Relaxed structures from a DFT study of interstitial F at the threading edge (a-type) dislocation in GaN (P63mc)

They can include metastable forms and reference structures, such as a clean host or a free molecule. Learned potentials proposed many of the starting structures, and made any amorphous part.

The defect in the perfect supercell (FGa336N336, charge +1), relaxed in r2SCAN:
673
Lattice="17.5099 -19.2996 0 20.6935 19.2996 0 0 0 10.3674" pbc="T T T"
Ga 11.131 -11.941 0.001
Ga 15.917 -9.182 0
Ga 31.828 1.836 0
Ga 17.52 -17.59 0.113
Ga 19.217 -14.648 0.109
Ga 15.783 -14.626 0.2
N 22.298 -14.702 1.944
N 14.31 -11.932 1.946
N 17.508 -11.939 1.947
N 20.7 -11.94 1.945
N 23.88 -11.946 1.95
N 9.547 -9.188 1.949
N 22.289 -9.186 1.948
N 25.471 -9.189 1.948
N 7.958 -6.433 1.948
N 11.14 -6.43 1.948
N 14.325 -6.43 1.949
N 17.51 -6.431 1.949
N 20.694 -6.431 1.948
N 23.878 -6.431 1.947
N 27.061 -6.432 1.947
N 30.244 -6.433 1.947
N 6.368 -3.678 1.948
N 9.551 -3.675 1.948
N 12.734 -3.674 1.948
N 15.918 -3.675 1.948
N 19.102 -3.675 1.948
N 22.286 -3.675 1.947
N 25.469 -3.675 1.947
N 28.652 -3.676 1.948
N 31.835 -3.677 1.948
N 1.596 -0.931 1.944
N 4.778 -0.923 1.95
N 7.961 -0.919 1.948
N 11.144 -0.918 1.947
N 14.327 -0.918 1.947
N 17.51 -0.918 1.947
N 20.693 -0.918 1.947
N 23.876 -0.918 1.947
N 27.06 -0.919 1.948
N 30.242 -0.919 1.949
N 36.608 -0.928 1.945
N 3.193 1.833 1.945
N 6.373 1.838 1.95
N 9.554 1.839 1.947
N 12.737 1.839 1.947
N 15.919 1.839 1.946
N 19.102 1.839 1.946
N 22.284 1.839 1.947
N 25.467 1.839 1.948
N 28.649 1.839 1.949
N 35.012 1.835 1.947
N 7.966 4.597 1.947
N 11.146 4.596 1.947
N 14.328 4.596 1.946
N 17.51 4.596 1.946
N 20.692 4.596 1.946
N 23.874 4.596 1.947
N 27.055 4.596 1.948
N 33.406 4.601 1.947
N 9.553 7.354 1.947
N 12.736 7.353 1.946
N 15.918 7.353 1.946
N 19.101 7.353 1.946
N 22.284 7.353 1.947
N 25.466 7.353 1.948
N 28.648 7.354 1.949
N 11.144 10.11 1.947
N 14.326 10.109 1.947
N 17.509 10.109 1.947
N 20.692 10.109 1.947
N 23.875 10.109 1.947
N 27.058 10.109 1.948
N 15.917 12.865 1.947
N 19.101 12.865 1.948
N 22.285 12.865 1.948
N 25.469 12.864 1.948
N 17.508 15.619 1.948
N 23.879 15.617 1.948
N 17.513 -17.485 2.048
N 19.123 -14.696 2.045
N 11.136 -11.944 1.954
N 12.727 -9.182 1.95
N 15.915 -9.186 1.953
N 19.103 -9.187 1.951
N 33.426 -0.921 1.952
N 31.831 1.839 1.954
N 30.233 4.598 1.95
N 20.693 15.621 1.95
N 15.874 -14.679 2.111
Ga 14.259 -15.644 2.614
Ga 17.506 -15.621 2.643
Ga 20.739 -15.641 2.599
Ga 12.722 -12.859 2.594
Ga 22.294 -12.862 2.588
Ga 15.903 -12.798 2.614
Ga 19.107 -12.822 2.599
Ga 11.135 -10.103 2.59
Ga 14.315 -10.09 2.592
Ga 17.51 -10.091 2.592
Ga 20.7 -10.096 2.589
Ga 23.882 -10.104 2.587
Ga 27.064 -10.107 2.586
Ga 28.653 -7.352 2.586
Ga 9.549 -7.349 2.588
Ga 12.73 -7.343 2.589
Ga 15.917 -7.342 2.589
Ga 19.103 -7.343 2.588
Ga 22.288 -7.345 2.587
Ga 25.47 -7.349 2.586
Ga 4.779 -4.602 2.587
Ga 7.961 -4.596 2.587
Ga 11.143 -4.591 2.587
Ga 14.327 -4.59 2.587
Ga 17.511 -4.59 2.587
Ga 20.694 -4.59 2.586
Ga 23.877 -4.592 2.586
Ga 27.059 -4.594 2.586
Ga 30.241 -4.597 2.587
Ga 3.193 -1.852 2.588
Ga 35.011 -1.85 2.589
Ga 6.375 -1.843 2.587
Ga 9.555 -1.838 2.587
Ga 12.737 -1.836 2.586
Ga 15.919 -1.835 2.586
Ga 19.102 -1.835 2.586
Ga 22.285 -1.836 2.586
Ga 25.467 -1.837 2.586
Ga 28.648 -1.839 2.587
Ga 31.829 -1.843 2.589
Ga 1.63 0.889 2.6
Ga 4.792 0.91 2.589
Ga 7.969 0.917 2.587
Ga 11.148 0.919 2.586
Ga 14.329 0.92 2.585
Ga 17.511 0.921 2.585
Ga 20.693 0.92 2.585
Ga 23.874 0.919 2.586
Ga 27.055 0.918 2.587
Ga 30.235 0.916 2.589
Ga 33.412 0.91 2.592
Ga 36.575 0.892 2.6
Ga 6.385 3.676 2.587
Ga 9.56 3.676 2.586
Ga 12.739 3.677 2.585
Ga 15.92 3.677 2.585
Ga 19.101 3.677 2.585
Ga 22.282 3.676 2.586
Ga 25.463 3.676 2.587
Ga 28.641 3.676 2.588
Ga 31.813 3.677 2.592
Ga 7.966 6.436 2.587
Ga 11.147 6.434 2.586
Ga 14.328 6.434 2.585
Ga 17.51 6.433 2.585
Ga 20.692 6.433 2.585
Ga 23.873 6.433 2.586
Ga 27.055 6.434 2.587
Ga 30.234 6.436 2.59
Ga 12.736 9.191 2.586
Ga 15.918 9.189 2.585
Ga 19.101 9.189 2.585
Ga 22.283 9.189 2.586
Ga 25.466 9.19 2.587
Ga 28.648 9.192 2.588
Ga 14.325 11.945 2.586
Ga 17.508 11.944 2.586
Ga 20.692 11.944 2.586
Ga 23.877 11.944 2.586
Ga 27.06 11.946 2.587
Ga 15.914 14.699 2.587
Ga 19.1 14.698 2.587
Ga 22.286 14.698 2.587
Ga 20.694 17.453 2.589
N 14.268 -15.646 4.54
N 20.738 -15.641 4.536
N 12.732 -12.865 4.549
N 22.286 -12.866 4.543
N 15.909 -12.804 4.54
N 19.106 -12.822 4.538
N 11.14 -10.106 4.543
N 14.319 -10.094 4.545
N 17.51 -10.1 4.546
N 20.698 -10.098 4.542
N 23.878 -10.107 4.54
N 27.061 -10.108 4.539
N 9.55 -7.351 4.541
N 25.469 -7.351 4.539
N 28.652 -7.352 4.539
N 12.732 -7.345 4.541
N 15.917 -7.347 4.542
N 19.102 -7.347 4.541
N 22.287 -7.347 4.54
N 4.779 -4.599 4.54
N 7.961 -4.596 4.54
N 11.143 -4.592 4.54
N 14.327 -4.592 4.54
N 17.51 -4.592 4.54
N 20.694 -4.593 4.54
N 23.877 -4.593 4.539
N 27.06 -4.595 4.539
N 30.242 -4.596 4.54
N 3.192 -1.849 4.541
N 6.372 -1.841 4.54
N 9.554 -1.838 4.539
N 12.736 -1.837 4.539
N 15.919 -1.837 4.539
N 19.102 -1.837 4.539
N 22.285 -1.837 4.539
N 25.468 -1.837 4.539
N 28.65 -1.838 4.54
N 31.832 -1.84 4.542
N 35.012 -1.847 4.543
N 1.63 0.889 4.537
N 4.785 0.914 4.543
N 7.965 0.918 4.54
N 11.146 0.919 4.539
N 14.328 0.92 4.538
N 17.51 0.92 4.538
N 20.693 0.92 4.538
N 23.875 0.919 4.539
N 27.057 0.919 4.54
N 30.239 0.918 4.542
N 33.42 0.915 4.547
N 36.576 0.893 4.539
N 6.382 3.675 4.541
N 9.558 3.676 4.539
N 12.738 3.676 4.538
N 15.919 3.677 4.538
N 19.101 3.677 4.538
N 22.283 3.676 4.538
N 25.465 3.676 4.54
N 28.644 3.676 4.541
N 31.819 3.676 4.545
N 7.962 6.434 4.54
N 11.144 6.434 4.539
N 14.327 6.434 4.538
N 17.51 6.434 4.538
N 20.692 6.433 4.538
N 23.875 6.433 4.539
N 27.057 6.434 4.54
N 30.24 6.434 4.543
N 12.734 9.191 4.538
N 15.918 9.191 4.538
N 19.101 9.19 4.538
N 22.284 9.19 4.539
N 25.467 9.19 4.54
N 28.651 9.191 4.541
N 14.325 11.947 4.539
N 17.509 11.947 4.539
N 20.693 11.947 4.539
N 23.877 11.947 4.54
N 27.061 11.946 4.54
N 15.914 14.701 4.54
N 19.1 14.703 4.541
N 22.286 14.703 4.54
N 20.694 17.461 4.544
N 17.513 -15.625 4.631
Ga 17.512 -17.57 5.09
Ga 19.197 -14.652 5.09
Ga 15.817 -14.646 5.055
Ga 22.319 -14.7 5.188
Ga 11.131 -11.941 5.182
Ga 14.304 -11.918 5.198
Ga 17.509 -11.924 5.199
Ga 20.712 -11.923 5.189
Ga 23.887 -11.942 5.179
Ga 9.545 -9.187 5.18
Ga 12.724 -9.177 5.183
Ga 15.914 -9.178 5.183
Ga 19.105 -9.178 5.182
Ga 22.293 -9.179 5.18
Ga 25.473 -9.187 5.178
Ga 7.958 -6.433 5.179
Ga 11.139 -6.428 5.18
Ga 14.324 -6.426 5.18
Ga 17.51 -6.426 5.18
Ga 20.696 -6.427 5.179
Ga 23.88 -6.428 5.178
Ga 27.062 -6.432 5.178
Ga 30.243 -6.434 5.178
Ga 6.371 -3.68 5.179
Ga 9.552 -3.675 5.179
Ga 12.735 -3.673 5.178
Ga 15.919 -3.672 5.178
Ga 19.102 -3.672 5.178
Ga 22.286 -3.673 5.178
Ga 25.469 -3.674 5.178
Ga 28.65 -3.677 5.178
Ga 31.832 -3.68 5.179
Ga 1.605 -0.949 5.189
Ga 4.785 -0.928 5.18
Ga 7.965 -0.921 5.179
Ga 11.147 -0.918 5.178
Ga 14.328 -0.917 5.178
Ga 17.511 -0.917 5.178
Ga 20.693 -0.917 5.177
Ga 23.875 -0.918 5.178
Ga 27.057 -0.919 5.179
Ga 30.238 -0.922 5.18
Ga 33.419 -0.927 5.182
Ga 36.6 -0.946 5.19
Ga 3.205 1.826 5.192
Ga 6.381 1.835 5.179
Ga 9.559 1.838 5.178
Ga 12.739 1.839 5.177
Ga 15.92 1.839 5.177
Ga 19.102 1.839 5.177
Ga 22.283 1.839 5.177
Ga 25.464 1.838 5.178
Ga 28.645 1.838 5.18
Ga 31.823 1.836 5.183
Ga 34.999 1.828 5.2
Ga 7.975 4.597 5.179
Ga 11.15 4.597 5.178
Ga 14.33 4.596 5.177
Ga 17.511 4.596 5.177
Ga 20.692 4.595 5.177
Ga 23.873 4.595 5.178
Ga 27.052 4.596 5.179
Ga 30.227 4.597 5.183
Ga 33.391 4.601 5.198
Ga 9.557 7.355 5.178
Ga 12.737 7.353 5.177
Ga 15.919 7.352 5.177
Ga 19.101 7.351 5.177
Ga 22.283 7.351 5.178
Ga 25.464 7.352 5.178
Ga 28.645 7.354 5.18
Ga 11.145 10.11 5.178
Ga 14.326 10.108 5.177
Ga 17.509 10.107 5.177
Ga 20.692 10.107 5.178
Ga 23.875 10.107 5.178
Ga 27.057 10.109 5.179
Ga 15.916 12.862 5.178
Ga 19.1 12.861 5.178
Ga 22.285 12.861 5.178
Ga 25.469 12.861 5.179
Ga 17.504 15.612 5.18
Ga 20.693 15.613 5.179
Ga 23.882 15.61 5.18
Ga 17.513 -15.624 7.026
N 15.848 -14.664 6.982
N 17.517 -17.517 7.051
N 19.153 -14.682 7.052
N 22.292 -14.705 7.14
N 11.137 -11.944 7.135
N 14.322 -11.942 7.15
N 20.693 -11.946 7.142
N 23.879 -11.946 7.132
N 9.548 -9.189 7.133
N 12.731 -9.186 7.136
N 15.918 -9.189 7.136
N 19.1 -9.191 7.135
N 22.286 -9.189 7.133
N 25.47 -9.189 7.132
N 7.958 -6.433 7.132
N 11.141 -6.431 7.133
N 14.326 -6.432 7.133
N 17.51 -6.432 7.133
N 20.693 -6.433 7.133
N 23.878 -6.432 7.132
N 27.061 -6.432 7.131
N 30.244 -6.432 7.131
N 6.368 -3.677 7.132
N 9.551 -3.675 7.132
N 12.735 -3.675 7.132
N 15.918 -3.675 7.132
N 19.102 -3.675 7.131
N 22.285 -3.676 7.131
N 25.469 -3.675 7.131
N 28.652 -3.676 7.132
N 31.836 -3.675 7.133
N 1.596 -0.923 7.141
N 4.778 -0.92 7.133
N 7.961 -0.919 7.132
N 11.144 -0.918 7.131
N 14.327 -0.918 7.131
N 17.51 -0.918 7.13
N 20.693 -0.918 7.13
N 23.877 -0.919 7.131
N 27.06 -0.919 7.132
N 30.243 -0.919 7.133
N 33.428 -0.916 7.136
N 36.611 -0.918 7.143
N 3.185 1.838 7.143
N 6.37 1.837 7.133
N 9.553 1.839 7.131
N 12.736 1.839 7.13
N 15.919 1.839 7.13
N 19.102 1.839 7.13
N 22.285 1.839 7.13
N 25.468 1.838 7.131
N 28.651 1.838 7.133
N 31.835 1.838 7.136
N 7.964 4.596 7.132
N 11.146 4.596 7.131
N 14.328 4.596 7.13
N 17.51 4.596 7.13
N 20.693 4.596 7.13
N 23.875 4.596 7.131
N 27.057 4.596 7.132
N 30.239 4.596 7.136
N 9.553 7.354 7.131
N 12.736 7.353 7.13
N 15.918 7.353 7.13
N 19.101 7.353 7.13
N 22.284 7.353 7.13
N 25.466 7.353 7.131
N 28.649 7.353 7.133
N 11.143 10.11 7.131
N 14.326 10.11 7.13
N 17.509 10.11 7.13
N 20.692 10.109 7.131
N 23.876 10.109 7.131
N 27.059 10.109 7.132
N 15.918 12.866 7.131
N 19.101 12.866 7.132
N 22.285 12.865 7.132
N 25.468 12.865 7.132
N 17.509 15.623 7.133
N 20.693 15.622 7.132
N 23.878 15.62 7.132
N 17.506 -11.955 7.152
N 35.025 1.846 7.153
N 33.421 4.596 7.15
Ga 14.334 -15.608 7.769
Ga 20.701 -15.624 7.768
Ga 12.722 -12.859 7.778
Ga 15.909 -12.88 7.768
Ga 19.103 -12.869 7.77
Ga 22.294 -12.862 7.772
Ga 11.137 -10.104 7.773
Ga 14.322 -10.097 7.775
Ga 17.508 -10.102 7.777
Ga 20.696 -10.1 7.772
Ga 23.881 -10.105 7.771
Ga 27.064 -10.107 7.77
Ga 28.653 -7.352 7.77
Ga 9.549 -7.35 7.771
Ga 12.732 -7.345 7.772
Ga 15.918 -7.346 7.772
Ga 19.102 -7.347 7.772
Ga 22.287 -7.347 7.771
Ga 25.47 -7.35 7.77
Ga 4.779 -4.6 7.771
Ga 7.961 -4.596 7.771
Ga 11.143 -4.592 7.771
Ga 14.327 -4.591 7.771
Ga 17.511 -4.591 7.771
Ga 20.694 -4.592 7.77
Ga 23.877 -4.592 7.77
Ga 27.06 -4.594 7.77
Ga 30.242 -4.596 7.77
Ga 3.192 -1.847 7.771
Ga 6.374 -1.842 7.771
Ga 9.555 -1.838 7.77
Ga 12.737 -1.836 7.77
Ga 15.919 -1.835 7.77
Ga 19.102 -1.836 7.769
Ga 22.285 -1.836 7.769
Ga 25.467 -1.837 7.77
Ga 28.649 -1.839 7.771
Ga 31.831 -1.84 7.772
Ga 35.013 -1.844 7.773
Ga 1.596 0.914 7.768
Ga 4.788 0.913 7.773
Ga 7.967 0.917 7.77
Ga 11.148 0.919 7.77
Ga 14.329 0.92 7.769
Ga 17.511 0.92 7.769
Ga 20.693 0.92 7.769
Ga 23.875 0.919 7.77
Ga 27.056 0.919 7.771
Ga 30.238 0.917 7.773
Ga 33.421 0.918 7.777
Ga 36.616 0.921 7.771
Ga 6.381 3.674 7.771
Ga 9.559 3.676 7.77
Ga 12.739 3.677 7.769
Ga 15.92 3.677 7.769
Ga 19.101 3.677 7.769
Ga 22.283 3.676 7.769
Ga 25.464 3.676 7.77
Ga 28.644 3.676 7.772
Ga 31.823 3.674 7.775
Ga 7.965 6.435 7.77
Ga 11.147 6.434 7.769
Ga 14.328 6.434 7.769
Ga 17.51 6.433 7.769
Ga 20.692 6.433 7.769
Ga 23.874 6.433 7.77
Ga 27.055 6.434 7.771
Ga 30.236 6.435 7.773
Ga 12.736 9.191 7.769
Ga 15.918 9.19 7.769
Ga 19.101 9.189 7.769
Ga 22.283 9.189 7.769
Ga 25.466 9.19 7.77
Ga 28.649 9.191 7.771
Ga 14.325 11.946 7.77
Ga 17.508 11.945 7.77
Ga 20.692 11.944 7.77
Ga 23.877 11.944 7.77
Ga 27.06 11.946 7.771
Ga 15.915 14.701 7.771
Ga 19.1 14.7 7.771
Ga 22.286 14.699 7.771
Ga 20.694 17.453 7.773
F 17.095 -15.4 8.883
N 14.341 -15.606 9.745
N 20.696 -15.62 9.729
N 12.728 -12.863 9.73
N 15.911 -12.888 9.744
N 19.101 -12.881 9.732
N 22.288 -12.865 9.726
N 11.141 -10.107 9.727
N 14.325 -10.1 9.727
N 17.508 -10.113 9.729
N 20.692 -10.105 9.725
N 23.877 -10.108 9.724
N 27.061 -10.108 9.723
N 9.551 -7.351 9.724
N 15.919 -7.351 9.726
N 19.101 -7.352 9.725
N 22.285 -7.35 9.724
N 25.469 -7.351 9.723
N 28.652 -7.351 9.723
N 12.734 -7.348 9.725
N 4.778 -4.598 9.723
N 7.961 -4.595 9.723
N 11.143 -4.593 9.723
N 14.327 -4.594 9.724
N 17.51 -4.594 9.724
N 20.693 -4.594 9.723
N 23.877 -4.594 9.723
N 27.06 -4.595 9.723
N 30.244 -4.594 9.723
N 3.192 -1.844 9.724
N 6.371 -1.839 9.724
N 9.553 -1.838 9.723
N 12.736 -1.837 9.723
N 15.919 -1.837 9.723
N 19.102 -1.837 9.723
N 22.285 -1.838 9.723
N 25.468 -1.838 9.723
N 28.651 -1.838 9.724
N 31.835 -1.836 9.725
N 35.015 -1.838 9.725
N 1.59 0.916 9.729
N 4.779 0.918 9.725
N 7.963 0.918 9.724
N 11.145 0.919 9.723
N 14.328 0.92 9.722
N 17.51 0.92 9.722
N 20.693 0.919 9.722
N 23.876 0.919 9.723
N 27.059 0.919 9.724
N 30.243 0.919 9.726
N 33.431 0.923 9.729
N 36.625 0.928 9.733
N 6.377 3.673 9.723
N 9.556 3.676 9.723
N 12.737 3.676 9.722
N 15.919 3.677 9.722
N 19.101 3.676 9.722
N 22.284 3.676 9.722
N 25.466 3.676 9.723
N 28.648 3.676 9.725
N 31.827 3.673 9.727
N 7.961 6.434 9.724
N 11.144 6.434 9.722
N 14.327 6.434 9.722
N 17.51 6.434 9.722
N 20.692 6.434 9.722
N 23.875 6.433 9.723
N 27.058 6.433 9.724
N 30.241 6.434 9.727
N 12.734 9.191 9.722
N 15.918 9.191 9.722
N 19.101 9.191 9.722
N 22.284 9.19 9.723
N 25.468 9.19 9.723
N 28.651 9.191 9.725
N 14.325 11.948 9.723
N 17.509 11.948 9.723
N 20.693 11.947 9.723
N 23.877 11.947 9.723
N 27.061 11.947 9.723
N 15.916 14.704 9.724
N 19.101 14.704 9.724
N 22.286 14.704 9.724
N 20.694 17.459 9.726
N 17.53 -15.636 10.313
Ga 22.314 -14.701 10.359
Ga 14.308 -11.926 10.361
Ga 17.506 -11.944 10.364
Ga 20.708 -11.931 10.36
Ga 23.886 -11.942 10.364
Ga 9.546 -9.187 10.364
Ga 12.727 -9.181 10.365
Ga 19.102 -9.184 10.366
Ga 22.291 -9.183 10.363
Ga 25.473 -9.187 10.362
Ga 7.958 -6.433 10.362
Ga 11.14 -6.429 10.363
Ga 14.325 -6.428 10.363
Ga 17.51 -6.427 10.364
Ga 20.694 -6.429 10.363
Ga 23.879 -6.43 10.362
Ga 27.061 -6.432 10.362
Ga 30.244 -6.434 10.362
Ga 6.37 -3.679 10.362
Ga 9.552 -3.675 10.362
Ga 12.735 -3.674 10.362
Ga 15.919 -3.673 10.362
Ga 19.102 -3.673 10.362
Ga 22.285 -3.674 10.362
Ga 25.468 -3.675 10.362
Ga 28.651 -3.676 10.362
Ga 31.833 -3.678 10.363
Ga 1.603 -0.945 10.359
Ga 4.784 -0.925 10.364
Ga 7.965 -0.921 10.362
Ga 11.146 -0.918 10.362
Ga 14.328 -0.917 10.361
Ga 17.511 -0.917 10.361
Ga 20.693 -0.917 10.361
Ga 23.876 -0.918 10.361
Ga 27.058 -0.919 10.362
Ga 30.239 -0.921 10.364
Ga 33.422 -0.921 10.366
Ga 36.605 -0.938 10.36
Ga 3.195 1.832 10.362
Ga 6.378 1.835 10.364
Ga 9.558 1.838 10.362
Ga 12.738 1.839 10.361
Ga 15.92 1.839 10.361
Ga 19.102 1.839 10.361
Ga 22.284 1.839 10.361
Ga 25.465 1.838 10.362
Ga 28.647 1.838 10.364
Ga 35.015 1.841 10.365
Ga 7.972 4.597 10.362
Ga 11.149 4.597 10.361
Ga 14.329 4.596 10.361
Ga 17.511 4.596 10.36
Ga 20.692 4.595 10.361
Ga 23.873 4.595 10.361
Ga 27.053 4.596 10.363
Ga 30.231 4.597 10.365
Ga 33.4 4.6 10.362
Ga 9.556 7.355 10.362
Ga 12.737 7.353 10.361
Ga 15.919 7.352 10.361
Ga 19.101 7.352 10.361
Ga 22.283 7.352 10.361
Ga 25.465 7.352 10.362
Ga 28.645 7.354 10.364
Ga 11.145 10.111 10.361
Ga 14.327 10.109 10.361
Ga 17.509 10.108 10.361
Ga 20.692 10.107 10.361
Ga 23.875 10.107 10.362
Ga 27.058 10.109 10.362
Ga 15.916 12.863 10.362
Ga 19.1 12.862 10.362
Ga 22.285 12.862 10.362
Ga 25.469 12.862 10.362
Ga 17.506 15.616 10.363
Ga 20.693 15.614 10.364
Ga 23.881 15.613 10.363
